Relaxed structures from a DFT study of an adlayer of CO on Ru(10-11)

They can include metastable forms and reference structures, such as a clean host or a free molecule. Learned potentials proposed many of the starting structures, and made any amorphous part.

A slab (C9O9Ru56), relaxed in rev-vdW-DF2 with the first 28 atoms held:
74
Lattice="9.7555 0 0 -4.8777 9.4871 0 0 0 22.5" pbc="T T F"
Ru 3.493 0 6
Ru 8.371 1.355 6
Ru 3.493 2.711 6
Ru -1.385 4.066 6
Ru 3.493 5.421 6
Ru -1.385 6.777 6
Ru 3.493 8.132 6
Ru 0.866 0 6.343
Ru 5.743 1.355 6.343
Ru 0.866 2.711 6.343
Ru 5.744 4.066 6.343
Ru 0.866 5.421 6.343
Ru 5.744 6.777 6.343
Ru 0.866 8.132 6.343
Ru 7.241 0 8.058
Ru 2.363 1.355 8.058
Ru 7.241 2.711 8.058
Ru 2.363 4.066 8.058
Ru -2.515 5.421 8.058
Ru 2.363 6.777 8.058
Ru -2.515 8.132 8.058
Ru 4.614 0 8.401
Ru -0.264 1.355 8.401
Ru 4.614 2.711 8.401
Ru -0.264 4.066 8.401
Ru 4.614 5.421 8.401
Ru -0.264 6.777 8.401
Ru 4.614 8.132 8.401
Ru 1.214 2.71 10.102
Ru 6.11 4.072 10.146
Ru 1.23 5.423 10.147
Ru 6.092 6.784 10.104
Ru 1.233 0.002 10.172
Ru 6.104 1.361 10.152
Ru 1.226 8.134 10.15
Ru 8.364 0.005 10.454
Ru 3.486 1.357 10.474
Ru -1.399 2.724 10.502
Ru 3.492 4.087 10.453
Ru -1.386 5.41 10.454
Ru 3.479 6.773 10.505
Ru -1.392 8.137 10.476
Ru 4.969 0.002 12.164
Ru 0.144 1.349 12.171
Ru 4.998 2.73 12.156
Ru 0.124 4.043 12.205
Ru 5 5.452 12.208
Ru 0.122 6.767 12.155
Ru 5.027 8.149 12.176
Ru 2.368 0.008 12.487
Ru 7.243 1.37 12.523
Ru 2.409 2.735 12.495
Ru 7.222 4.085 12.463
Ru 2.341 5.412 12.466
Ru -2.467 6.761 12.497
Ru 2.368 8.13 12.527
C 0.678 0.011 13.752
C 6.463 2.695 13.882
C 1.609 6.807 13.889
C 4.357 0.023 13.979
C -0.234 3.872 14.061
C 4.672 5.664 14.065
C 2.484 9.483 14.081
C 2.728 2.858 14.365
C -2.134 6.7 14.368
O 0.608 0.017 14.935
O 6.201 2.848 15.027
O 1.342 6.651 15.033
O 4.185 0.039 15.126
O 7.442 0.011 15.246
O -0.38 3.786 15.204
O 4.539 5.773 15.208
O 2.902 2.929 15.503
O -1.949 6.666 15.506

A slab (C9O9Ru56), relaxed in rev-vdW-DF2 with the first 28 atoms held:
74
Lattice="9.7555 0 0 -4.8777 9.4871 0 0 0 22.5" pbc="T T F"
Ru 3.493 0 6
Ru 8.371 1.355 6
Ru 3.493 2.711 6
Ru -1.385 4.066 6
Ru 3.493 5.421 6
Ru -1.385 6.777 6
Ru 3.493 8.132 6
Ru 0.866 0 6.343
Ru 5.743 1.355 6.343
Ru 0.866 2.711 6.343
Ru 5.744 4.066 6.343
Ru 0.866 5.421 6.343
Ru 5.744 6.777 6.343
Ru 0.866 8.132 6.343
Ru 7.241 0 8.058
Ru 2.363 1.355 8.058
Ru 7.241 2.711 8.058
Ru 2.363 4.066 8.058
Ru -2.515 5.421 8.058
Ru 2.363 6.777 8.058
Ru -2.515 8.132 8.058
Ru 4.614 0 8.401
Ru -0.264 1.355 8.401
Ru 4.614 2.711 8.401
Ru -0.264 4.066 8.401
Ru 4.614 5.421 8.401
Ru -0.264 6.777 8.401
Ru 4.614 8.132 8.401
Ru 1.206 2.715 10.122
Ru 1.246 5.44 10.149
Ru 6.104 6.787 10.111
Ru 1.225 8.132 10.111
Ru -3.631 9.478 10.146
Ru 6.106 1.358 10.155
Ru 6.107 4.071 10.155
Ru 8.373 0.014 10.453
Ru 3.478 1.347 10.467
Ru 8.354 2.715 10.527
Ru 3.476 4.081 10.464
Ru -1.384 5.416 10.45
Ru 3.489 6.786 10.478
Ru -1.389 8.132 10.476
Ru 0.128 1.372 12.237
Ru 4.994 2.715 12.154
Ru 0.131 4.058 12.235
Ru 4.985 5.449 12.187
Ru 0.128 6.761 12.16
Ru 5.008 8.156 12.162
Ru 0.109 9.466 12.187
Ru 2.37 0.001 12.468
Ru 7.213 1.344 12.462
Ru 2.434 2.716 12.517
Ru 7.216 4.089 12.459
Ru 2.369 5.431 12.467
Ru -2.484 6.756 12.5
Ru 2.393 8.159 12.499
C -0.103 2.714 13.803
C 6.394 2.72 13.817
C 0.675 5.492 13.759
C -4.202 9.428 13.762
C 4.567 5.608 14.034
C -0.34 9.373 14.032
C 2.881 2.758 14.366
C -2.3 6.682 14.393
C 2.545 8.284 14.393
O 0.652 5.567 14.942
O -4.229 9.355 14.944
O -0.287 2.717 14.961
O 6.259 2.724 14.998
O 4.405 5.686 15.178
O -0.514 9.338 15.175
O 3.111 2.787 15.495
O -2.216 6.646 15.541
O 2.609 8.349 15.541

A slab (C11O11Ru56), relaxed in rev-vdW-DF2 with the first 28 atoms held:
78
Lattice="9.7555 0 0 -4.8777 9.4871 0 0 0 22.5" pbc="T T F"
Ru 3.493 0 6
Ru 8.371 1.355 6
Ru 3.493 2.711 6
Ru -1.385 4.066 6
Ru 3.493 5.421 6
Ru -1.385 6.777 6
Ru 3.493 8.132 6
Ru 0.866 0 6.343
Ru 5.743 1.355 6.343
Ru 0.866 2.711 6.343
Ru 5.744 4.066 6.343
Ru 0.866 5.421 6.343
Ru 5.744 6.777 6.343
Ru 0.866 8.132 6.343
Ru 7.241 0 8.058
Ru 2.363 1.355 8.058
Ru 7.241 2.711 8.058
Ru 2.363 4.066 8.058
Ru -2.515 5.421 8.058
Ru 2.363 6.777 8.058
Ru -2.515 8.132 8.058
Ru 4.614 0 8.401
Ru -0.264 1.355 8.401
Ru 4.614 2.711 8.401
Ru -0.264 4.066 8.401
Ru 4.614 5.421 8.401
Ru -0.264 6.777 8.401
Ru 4.614 8.132 8.401
Ru 1.234 0.013 10.134
Ru 6.11 1.359 10.119
Ru 1.227 2.731 10.107
Ru 6.113 4.07 10.114
Ru 1.229 5.4 10.106
Ru 6.111 6.78 10.118
Ru 1.233 8.123 10.131
Ru 3.498 1.372 10.483
Ru -1.39 2.717 10.471
Ru 3.504 4.068 10.501
Ru -1.389 5.419 10.471
Ru 3.499 6.764 10.476
Ru -1.397 8.139 10.463
Ru 3.48 9.482 10.46
Ru 4.998 0.035 12.149
Ru 0.145 1.355 12.13
Ru 0.165 4.069 12.136
Ru 0.149 6.781 12.13
Ru 4.994 8.094 12.144
Ru 5.031 2.712 12.225
Ru 5.03 5.421 12.227
Ru 2.373 0.033 12.49
Ru 2.379 2.735 12.494
Ru 2.38 5.402 12.496
Ru 2.378 8.101 12.487
Ru 7.326 1.342 12.602
Ru 7.348 4.068 12.579
Ru -2.43 6.794 12.595
C 0.839 0.542 13.847
C 5.205 1.235 13.795
C 5.361 4.078 13.811
C 5.185 6.909 13.794
C 0.813 7.656 13.833
C 8.037 2.658 13.996
C -1.699 5.465 13.982
C -2.084 8.138 14.045
C 2.822 9.475 14.038
C 2.517 2.68 14.402
C 2.493 5.501 14.405
O 0.701 0.499 15.01
O 5.095 1.21 14.964
O 5.299 4.074 14.986
O 5.083 6.936 14.963
O 0.675 7.701 14.997
O -1.32 2.689 15.095
O -1.287 5.447 15.078
O -1.893 8.35 15.175
O 3.022 9.258 15.165
O 2.581 2.637 15.548
O 2.543 5.559 15.551

A slab (C11O11Ru56), relaxed in rev-vdW-DF2 with the first 28 atoms held:
78
Lattice="9.7555 0 0 -4.8777 9.4871 0 0 0 22.5" pbc="T T F"
Ru 3.493 0 6
Ru 8.371 1.355 6
Ru 3.493 2.711 6
Ru -1.385 4.066 6
Ru 3.493 5.421 6
Ru -1.385 6.777 6
Ru 3.493 8.132 6
Ru 0.866 0 6.343
Ru 5.743 1.355 6.343
Ru 0.866 2.711 6.343
Ru 5.744 4.066 6.343
Ru 0.866 5.421 6.343
Ru 5.744 6.777 6.343
Ru 0.866 8.132 6.343
Ru 7.241 0 8.058
Ru 2.363 1.355 8.058
Ru 7.241 2.711 8.058
Ru 2.363 4.066 8.058
Ru -2.515 5.421 8.058
Ru 2.363 6.777 8.058
Ru -2.515 8.132 8.058
Ru 4.614 0 8.401
Ru -0.264 1.355 8.401
Ru 4.614 2.711 8.401
Ru -0.264 4.066 8.401
Ru 4.614 5.421 8.401
Ru -0.264 6.777 8.401
Ru 4.614 8.132 8.401
Ru 6.094 1.36 10.145
Ru 1.23 2.701 10.129
Ru 6.107 4.083 10.13
Ru 1.217 5.421 10.143
Ru 6.09 6.789 10.126
Ru -3.667 9.483 10.126
Ru 1.196 8.134 10.158
Ru 8.359 0.021 10.487
Ru 3.464 1.36 10.486
Ru -1.38 2.717 10.463
Ru 3.498 4.069 10.459
Ru -1.412 5.423 10.486
Ru 3.479 6.765 10.486
Ru -1.41 8.136 10.491
Ru 4.989 0.011 12.159
Ru 0.126 1.364 12.18
Ru 5.003 2.71 12.169
Ru 0.123 4.076 12.171
Ru 5.005 5.423 12.179
Ru 0.114 6.77 12.156
Ru 4.994 8.138 12.191
Ru 7.232 1.354 12.472
Ru 2.385 2.732 12.549
Ru 2.355 5.434 12.474
Ru -2.468 6.792 12.506
Ru 2.323 8.139 12.526
Ru -2.469 9.485 12.505
Ru 7.262 4.057 12.555
C 6.659 0.017 13.948
C -0.38 1.536 14.006
C 4.59 2.25 13.974
C -0.299 4.555 13.969
C 4.503 5.279 14.009
C 1.792 6.771 13.951
C 4.578 8.151 14.049
C 2.448 0.13 14.406
C 2.102 3.188 14.37
C 6.974 3.641 14.382
C -2.424 6.703 14.408
O 6.474 0.092 15.111
O 4.544 2.037 15.112
O -0.342 4.78 15.105
O 1.609 6.7 15.114
O -0.536 1.626 15.151
O 4.351 5.204 15.155
O 4.474 8.158 15.201
O 2.004 3.37 15.503
O 6.868 3.478 15.518
O 2.433 0.186 15.556
O -2.436 6.665 15.559

A slab (C11O11Ru56), relaxed in rev-vdW-DF2 with the first 28 atoms held:
78
Lattice="9.7555 0 0 -4.8777 9.4871 0 0 0 22.5" pbc="T T F"
Ru 3.493 0 6
Ru 8.371 1.355 6
Ru 3.493 2.711 6
Ru -1.385 4.066 6
Ru 3.493 5.421 6
Ru -1.385 6.777 6
Ru 3.493 8.132 6
Ru 0.866 0 6.343
Ru 5.743 1.355 6.343
Ru 0.866 2.711 6.343
Ru 5.744 4.066 6.343
Ru 0.866 5.421 6.343
Ru 5.744 6.777 6.343
Ru 0.866 8.132 6.343
Ru 7.241 0 8.058
Ru 2.363 1.355 8.058
Ru 7.241 2.711 8.058
Ru 2.363 4.066 8.058
Ru -2.515 5.421 8.058
Ru 2.363 6.777 8.058
Ru -2.515 8.132 8.058
Ru 4.614 0 8.401
Ru -0.264 1.355 8.401
Ru 4.614 2.711 8.401
Ru -0.264 4.066 8.401
Ru 4.614 5.421 8.401
Ru -0.264 6.777 8.401
Ru 4.614 8.132 8.401
Ru 1.228 0.003 10.127
Ru 1.219 2.701 10.119
Ru 6.117 4.079 10.113
Ru 1.228 5.424 10.138
Ru 6.094 6.793 10.125
Ru 1.21 8.137 10.139
Ru 6.089 1.35 10.163
Ru 3.478 1.354 10.498
Ru -1.398 2.721 10.49
Ru 3.495 4.064 10.456
Ru -1.39 5.42 10.462
Ru 3.489 6.761 10.501
Ru -1.406 8.139 10.49
Ru 3.499 9.481 10.463
Ru 4.991 0.033 12.185
Ru 0.144 1.349 12.186
Ru 4.99 2.684 12.165
Ru 0.131 4.071 12.18
Ru 5.012 5.404 12.195
Ru 0.126 6.767 12.153
Ru 5.01 8.114 12.195
Ru 2.356 5.42 12.448
Ru 2.391 2.734 12.508
Ru 7.257 4.064 12.458
Ru -2.438 6.748 12.516
Ru 2.348 8.137 12.522
Ru -2.474 9.47 12.511
Ru 7.288 1.353 12.595
C 4.898 1.475 13.777
C 1.712 6.792 13.909
C 4.864 4.879 14.017
C 0.055 1.295 14.086
C 7.256 2.735 14.071
C -0.054 4.273 14.058
C 4.769 7.797 14.055
C 2.326 9.443 14.12
C 2.476 2.971 14.393
C -2.226 6.396 14.371
C -2.311 9.287 14.4
O 4.812 1.407 14.945
O 1.511 6.66 15.067
O 0.041 1.278 15.239
O 7.238 2.927 15.226
O -0.088 4.357 15.206
O 4.827 4.691 15.157
O 4.702 7.664 15.2
O 2.304 9.408 15.288
O 2.51 3.079 15.539
O -2.147 6.228 15.509
O -2.241 9.199 15.546

A slab (C11O11Ru56), relaxed in rev-vdW-DF2 with the first 28 atoms held:
78
Lattice="9.7555 0 0 -4.8777 9.4871 0 0 0 22.5" pbc="T T F"
Ru 3.493 0 6
Ru 8.371 1.355 6
Ru 3.493 2.711 6
Ru -1.385 4.066 6
Ru 3.493 5.421 6
Ru -1.385 6.777 6
Ru 3.493 8.132 6
Ru 0.866 0 6.343
Ru 5.743 1.355 6.343
Ru 0.866 2.711 6.343
Ru 5.744 4.066 6.343
Ru 0.866 5.421 6.343
Ru 5.744 6.777 6.343
Ru 0.866 8.132 6.343
Ru 7.241 0 8.058
Ru 2.363 1.355 8.058
Ru 7.241 2.711 8.058
Ru 2.363 4.066 8.058
Ru -2.515 5.421 8.058
Ru 2.363 6.777 8.058
Ru -2.515 8.132 8.058
Ru 4.614 0 8.401
Ru -0.264 1.355 8.401
Ru 4.614 2.711 8.401
Ru -0.264 4.066 8.401
Ru 4.614 5.421 8.401
Ru -0.264 6.777 8.401
Ru 4.614 8.132 8.401
Ru 6.099 1.376 10.124
Ru 1.221 2.698 10.123
Ru 6.098 4.075 10.121
Ru 6.099 6.778 10.122
Ru 1.229 8.151 10.15
Ru -3.655 9.483 10.121
Ru 1.232 5.412 10.152
Ru 8.381 0.012 10.485
Ru 3.476 1.353 10.487
Ru 8.358 2.716 10.492
Ru 3.499 4.058 10.482
Ru -1.416 5.427 10.49
Ru 3.487 6.782 10.466
Ru -1.417 8.127 10.488
Ru 0.141 1.37 12.18
Ru 5.017 2.699 12.179
Ru 0.138 4.091 12.155
Ru 5.007 5.421 12.176
Ru 0.142 6.777 12.195
Ru 5.006 8.135 12.179
Ru 0.136 9.464 12.152
Ru 2.416 0.002 12.511
Ru 7.288 1.336 12.543
Ru 2.411 2.733 12.542
Ru 7.292 4.065 12.514
Ru 2.375 5.431 12.459
Ru -2.478 6.778 12.516
Ru 2.374 8.128 12.458
C 0.64 5.349 13.743
C 0.637 8.219 13.741
C 0.229 1.853 14.022
C 5.104 2.216 14.021
C 4.782 5.317 14.058
C 4.776 8.234 14.061
C 2.682 0.185 14.386
C 7.431 0.856 14.371
C 2.553 3.226 14.368
C 7.561 3.889 14.389
C -2.24 6.78 14.407
O 0.549 5.354 14.923
O 0.55 8.21 14.921
O 0.199 1.991 15.171
O 5.072 2.08 15.171
O 4.726 5.288 15.212
O 4.72 8.264 15.214
O 2.809 0.277 15.528
O 7.48 0.621 15.498
O 2.603 3.461 15.495
O 7.689 3.797 15.53
O -2.125 6.781 15.553

A slab (C14O14Ru56), relaxed in rev-vdW-DF2 with the first 28 atoms held:
84
Lattice="9.7555 0 0 -4.8777 9.4871 0 0 0 22.5" pbc="T T F"
Ru 3.493 0 6
Ru 8.371 1.355 6
Ru 3.493 2.711 6
Ru -1.385 4.066 6
Ru 3.493 5.421 6
Ru -1.385 6.777 6
Ru 3.493 8.132 6
Ru 0.866 0 6.343
Ru 5.743 1.355 6.343
Ru 0.866 2.711 6.343
Ru 5.744 4.066 6.343
Ru 0.866 5.421 6.343
Ru 5.744 6.777 6.343
Ru 0.866 8.132 6.343
Ru 7.241 0 8.058
Ru 2.363 1.355 8.058
Ru 7.241 2.711 8.058
Ru 2.363 4.066 8.058
Ru -2.515 5.421 8.058
Ru 2.363 6.777 8.058
Ru -2.515 8.132 8.058
Ru 4.614 0 8.401
Ru -0.264 1.355 8.401
Ru 4.614 2.711 8.401
Ru -0.264 4.066 8.401
Ru 4.614 5.421 8.401
Ru -0.264 6.777 8.401
Ru 4.614 8.132 8.401
Ru 1.242 0.003 10.105
Ru 6.12 1.359 10.106
Ru 1.242 2.714 10.105
Ru 6.12 4.069 10.105
Ru 1.243 5.425 10.106
Ru 6.12 6.78 10.105
Ru 1.242 8.135 10.105
Ru 8.365 0.002 10.482
Ru 3.488 1.357 10.482
Ru -1.39 2.712 10.482
Ru 3.488 4.068 10.482
Ru -1.39 5.423 10.482
Ru 3.488 6.778 10.482
Ru -1.39 8.133 10.482
Ru 0.162 1.353 12.165
Ru 5.039 2.708 12.164
Ru 0.162 4.064 12.165
Ru 5.039 5.419 12.165
Ru 0.162 6.775 12.165
Ru 5.039 8.131 12.164
Ru 0.162 9.486 12.164
Ru 7.315 1.354 12.567
Ru 2.437 2.709 12.567
Ru 7.314 4.065 12.568
Ru 2.437 5.42 12.568
Ru -2.441 6.776 12.568
Ru 2.437 8.131 12.567
Ru -2.441 9.486 12.567
C 0.528 0.005 13.735
C 5.405 1.361 13.735
C 0.527 2.716 13.735
C 5.405 4.072 13.735
C 0.527 5.427 13.735
C 5.406 6.78 13.735
C 0.528 8.136 13.735
C 2.903 0.008 14.416
C 7.78 1.363 14.416
C 2.902 2.718 14.416
C -1.976 4.073 14.417
C 2.902 5.429 14.417
C -1.975 6.784 14.417
C 2.903 8.14 14.416
O 0.367 0.003 14.904
O 5.244 1.359 14.904
O 0.366 2.714 14.904
O 5.244 4.069 14.904
O 0.366 5.425 14.905
O 5.244 6.779 14.905
O 0.367 8.135 14.905
O 3.004 0.009 15.557
O 7.881 1.364 15.557
O 3.003 2.72 15.557
O -1.875 4.075 15.558
O 3.003 5.431 15.558
O -1.874 6.787 15.557
O 3.004 8.141 15.557

A slab (C14O14Ru56), relaxed in rev-vdW-DF2 with the first 28 atoms held:
84
Lattice="9.7555 0 0 -4.8777 9.4871 0 0 0 22.5" pbc="T T F"
Ru 3.493 0 6
Ru 8.371 1.355 6
Ru 3.493 2.711 6
Ru -1.385 4.066 6
Ru 3.493 5.421 6
Ru -1.385 6.777 6
Ru 3.493 8.132 6
Ru 0.866 0 6.343
Ru 5.743 1.355 6.343
Ru 0.866 2.711 6.343
Ru 5.744 4.066 6.343
Ru 0.866 5.421 6.343
Ru 5.744 6.777 6.343
Ru 0.866 8.132 6.343
Ru 7.241 0 8.058
Ru 2.363 1.355 8.058
Ru 7.241 2.711 8.058
Ru 2.363 4.066 8.058
Ru -2.515 5.421 8.058
Ru 2.363 6.777 8.058
Ru -2.515 8.132 8.058
Ru 4.614 0 8.401
Ru -0.264 1.355 8.401
Ru 4.614 2.711 8.401
Ru -0.264 4.066 8.401
Ru 4.614 5.421 8.401
Ru -0.264 6.777 8.401
Ru 4.614 8.132 8.401
Ru 1.219 0.001 10.121
Ru 6.097 1.357 10.121
Ru 1.219 2.712 10.122
Ru 6.097 4.067 10.123
Ru 1.22 5.422 10.123
Ru 6.097 6.778 10.123
Ru 1.219 8.133 10.122
Ru 8.366 0.002 10.47
Ru 3.489 1.357 10.47
Ru -1.389 2.713 10.47
Ru 3.489 4.068 10.469
Ru -1.389 5.423 10.469
Ru 3.489 6.779 10.469
Ru -1.389 8.134 10.47
Ru 4.972 0.002 12.183
Ru 0.094 1.357 12.183
Ru 4.971 2.712 12.183
Ru 0.094 4.068 12.182
Ru 4.972 5.423 12.182
Ru 0.093 6.778 12.183
Ru 4.971 8.133 12.183
Ru 2.352 0.003 12.553
Ru 7.23 1.359 12.553
Ru 2.352 2.715 12.552
Ru 7.23 4.07 12.551
Ru 2.352 5.425 12.551
Ru -2.526 6.779 12.552
Ru 2.352 8.134 12.552
C 4.16 0.003 13.955
C 1.876 1.357 14.044
C 9.038 1.355 13.956
C 4.174 2.708 13.959
C 6.765 2.714 14.046
C -0.688 4.064 13.961
C 1.9 4.068 14.05
C 4.196 5.423 13.963
C -0.688 6.782 13.962
C 1.9 6.772 14.05
C -2.991 8.126 14.046
C 4.173 8.138 13.958
C 1.876 9.484 14.044
C 6.784 5.42 14.051
O 4.122 0.005 15.113
O 8.999 1.353 15.114
O 4.132 2.704 15.117
O -0.732 4.061 15.119
O 4.151 5.423 15.12
O -0.733 6.784 15.12
O 4.132 8.141 15.117
O 6.629 0.001 15.204
O 1.751 1.358 15.204
O 6.643 2.715 15.207
O 1.782 4.07 15.211
O 6.667 5.423 15.212
O 1.781 6.776 15.211
O -3.113 8.131 15.207

A slab (C14O14Ru56), relaxed in rev-vdW-DF2 with the first 28 atoms held:
84
Lattice="9.7555 0 0 -4.8777 9.4871 0 0 0 22.5" pbc="T T F"
Ru 3.493 0 6
Ru 8.371 1.355 6
Ru 3.493 2.711 6
Ru -1.385 4.066 6
Ru 3.493 5.421 6
Ru -1.385 6.777 6
Ru 3.493 8.132 6
Ru 0.866 0 6.343
Ru 5.743 1.355 6.343
Ru 0.866 2.711 6.343
Ru 5.744 4.066 6.343
Ru 0.866 5.421 6.343
Ru 5.744 6.777 6.343
Ru 0.866 8.132 6.343
Ru 7.241 0 8.058
Ru 2.363 1.355 8.058
Ru 7.241 2.711 8.058
Ru 2.363 4.066 8.058
Ru -2.515 5.421 8.058
Ru 2.363 6.777 8.058
Ru -2.515 8.132 8.058
Ru 4.614 0 8.401
Ru -0.264 1.355 8.401
Ru 4.614 2.711 8.401
Ru -0.264 4.066 8.401
Ru 4.614 5.421 8.401
Ru -0.264 6.777 8.401
Ru 4.614 8.132 8.401
Ru 1.232 0.002 10.108
Ru 6.11 1.357 10.108
Ru 1.232 2.713 10.108
Ru 6.11 4.068 10.108
Ru 1.232 5.423 10.108
Ru 6.11 6.778 10.108
Ru 1.232 8.134 10.108
Ru 8.362 0.001 10.469
Ru 3.484 1.357 10.469
Ru -1.394 2.712 10.469
Ru 3.484 4.067 10.469
Ru -1.394 5.422 10.469
Ru 3.484 6.778 10.469
Ru -1.394 8.133 10.469
Ru 0.128 1.353 12.183
Ru 5.006 2.709 12.183
Ru 0.128 4.064 12.183
Ru 5.006 5.42 12.183
Ru 0.128 6.775 12.183
Ru 5.006 8.13 12.183
Ru 0.128 9.485 12.183
Ru 7.29 1.354 12.552
Ru 2.412 2.709 12.553
Ru 7.29 4.065 12.551
Ru 2.412 5.42 12.551
Ru -2.465 6.775 12.551
Ru 2.412 8.131 12.552
Ru -2.466 9.486 12.551
C 0.418 0 13.765
C 5.296 1.355 13.766
C 0.418 2.711 13.766
C 5.296 4.065 13.766
C 0.418 5.421 13.766
C 5.295 6.776 13.766
C 0.419 8.132 13.766
C 2.65 1.351 14.115
C 7.528 2.704 14.115
C 2.65 4.059 14.115
C -2.228 5.416 14.114
C 2.65 6.771 14.115
C -2.227 8.127 14.114
C 2.65 9.481 14.115
O 0.339 0 14.936
O 5.217 1.355 14.937
O 0.338 2.71 14.937
O 5.217 4.065 14.936
O 0.339 5.421 14.937
O 5.217 6.776 14.937
O 0.339 8.131 14.937
O 2.688 1.352 15.274
O 7.566 2.708 15.273
O 2.688 4.064 15.274
O -2.19 5.419 15.273
O 2.688 6.774 15.274
O -2.189 8.129 15.273
O 2.689 9.485 15.274

A slab (C15O15Ru56), relaxed in rev-vdW-DF2 with the first 28 atoms held:
86
Lattice="9.7555 0 0 -4.8777 9.4871 0 0 0 22.5" pbc="T T F"
Ru 3.493 0 6
Ru 8.371 1.355 6
Ru 3.493 2.711 6
Ru -1.385 4.066 6
Ru 3.493 5.421 6
Ru -1.385 6.777 6
Ru 3.493 8.132 6
Ru 0.866 0 6.343
Ru 5.743 1.355 6.343
Ru 0.866 2.711 6.343
Ru 5.744 4.066 6.343
Ru 0.866 5.421 6.343
Ru 5.744 6.777 6.343
Ru 0.866 8.132 6.343
Ru 7.241 0 8.058
Ru 2.363 1.355 8.058
Ru 7.241 2.711 8.058
Ru 2.363 4.066 8.058
Ru -2.515 5.421 8.058
Ru 2.363 6.777 8.058
Ru -2.515 8.132 8.058
Ru 4.614 0 8.401
Ru -0.264 1.355 8.401
Ru 4.614 2.711 8.401
Ru -0.264 4.066 8.401
Ru 4.614 5.421 8.401
Ru -0.264 6.777 8.401
Ru 4.614 8.132 8.401
Ru 6.12 1.359 10.093
Ru 1.247 2.713 10.103
Ru 6.119 4.069 10.093
Ru 1.247 5.432 10.101
Ru 6.131 6.775 10.133
Ru 1.254 8.139 10.133
Ru -3.631 9.482 10.102
Ru -1.369 2.712 10.45
Ru 8.375 0.002 10.465
Ru 3.478 1.353 10.476
Ru 3.479 4.071 10.475
Ru -1.381 5.422 10.466
Ru 3.486 6.782 10.487
Ru -1.393 8.129 10.487
Ru 5.014 2.709 12.146
Ru 5.025 0.001 12.158
Ru 0.166 1.355 12.168
Ru 0.167 4.064 12.168
Ru 5.025 5.418 12.157
Ru 0.161 6.79 12.176
Ru 5.039 8.117 12.176
Ru 7.323 1.371 12.519
Ru 7.323 4.05 12.519
Ru 2.429 0.002 12.568
Ru 2.429 2.71 12.575
Ru 2.429 5.419 12.569
Ru -2.428 6.766 12.723
Ru 2.45 8.144 12.722
C 5.303 1.377 13.72
C 5.311 4.045 13.72
C 0.538 5.456 13.748
C 5.223 6.747 13.743
C 0.337 8.162 13.743
C -4.348 9.457 13.747
C 0.518 2.713 13.755
C 7.604 0.284 14.146
C 7.563 2.707 14.058
C -2.143 5.131 14.147
C 2.893 0.255 14.395
C 2.886 2.713 14.418
C 2.9 5.17 14.394
C -2.257 7.364 14.521
C 2.619 7.542 14.518
O 5.258 1.389 14.894
O 0.362 2.712 14.924
O 5.263 4.033 14.894
O 0.401 5.472 14.921
O 5.038 6.729 14.907
O 0.157 8.182 14.909
O -4.484 9.438 14.919
O 7.591 2.709 15.217
O 7.681 0.355 15.303
O -2.063 5.064 15.304
O 3.009 0.333 15.53
O 3.019 5.09 15.528
O 3.001 2.712 15.556
O 2.554 7.447 15.657
O -2.322 7.459 15.659

A slab (C15O15Ru56), relaxed in rev-vdW-DF2 with the first 28 atoms held:
86
Lattice="9.7555 0 0 -4.8777 9.4871 0 0 0 22.5" pbc="T T F"
Ru 3.493 0 6
Ru 8.371 1.355 6
Ru 3.493 2.711 6
Ru -1.385 4.066 6
Ru 3.493 5.421 6
Ru -1.385 6.777 6
Ru 3.493 8.132 6
Ru 0.866 0 6.343
Ru 5.743 1.355 6.343
Ru 0.866 2.711 6.343
Ru 5.744 4.066 6.343
Ru 0.866 5.421 6.343
Ru 5.744 6.777 6.343
Ru 0.866 8.132 6.343
Ru 7.241 0 8.058
Ru 2.363 1.355 8.058
Ru 7.241 2.711 8.058
Ru 2.363 4.066 8.058
Ru -2.515 5.421 8.058
Ru 2.363 6.777 8.058
Ru -2.515 8.132 8.058
Ru 4.614 0 8.401
Ru -0.264 1.355 8.401
Ru 4.614 2.711 8.401
Ru -0.264 4.066 8.401
Ru 4.614 5.421 8.401
Ru -0.264 6.777 8.401
Ru 4.614 8.132 8.401
Ru 1.224 -0.001 10.118
Ru 6.112 1.362 10.117
Ru 1.233 2.72 10.133
Ru 6.115 4.063 10.134
Ru 1.234 5.421 10.119
Ru 6.1 6.783 10.12
Ru 1.249 8.136 10.107
Ru -1.37 8.136 10.435
Ru 3.497 1.361 10.469
Ru 8.362 2.706 10.495
Ru 3.483 4.075 10.497
Ru -1.382 5.423 10.469
Ru 3.483 6.786 10.485
Ru 3.484 9.486 10.486
Ru 5.016 0.004 12.146
Ru 5.041 2.716 12.123
Ru 0.162 4.066 12.121
Ru 0.137 6.779 12.145
Ru 0.117 1.348 12.164
Ru 4.993 5.433 12.162
Ru 5.009 8.134 12.169
Ru -2.472 6.792 12.516
Ru 2.381 8.135 12.499
Ru -2.471 9.479 12.515
Ru 7.271 1.323 12.695
Ru 2.424 2.701 12.678
Ru 7.302 4.083 12.684
Ru 2.393 5.462 12.699
C 8.988 1.227 13.946
C 5.633 3.345 13.884
C 0.755 3.438 13.882
C 4.111 5.558 13.944
C 4.451 0.188 13.956
C -0.425 6.593 13.956
C 4.604 8.135 14.034
C 1.906 1.038 14.075
C 6.788 5.742 14.075
C -2.541 8.134 14.056
C 3.083 3.033 14.429
C -1.795 3.752 14.435
C 1.984 8.135 14.361
C 6.776 1.226 14.522
C 1.899 5.556 14.527
O 0.64 3.384 15.045
O 5.517 3.399 15.048
O 4.351 0.292 15.106
O 9.128 1.171 15.105
O 4.253 5.614 15.104
O -0.525 6.489 15.106
O 1.738 1.034 15.228
O 6.617 5.75 15.229
O -2.533 8.135 15.221
O 4.585 8.136 15.186
O 1.794 8.134 15.495
O 3.199 3.136 15.562
O -1.678 3.647 15.569
O 6.653 1.223 15.66
O 1.778 5.558 15.665
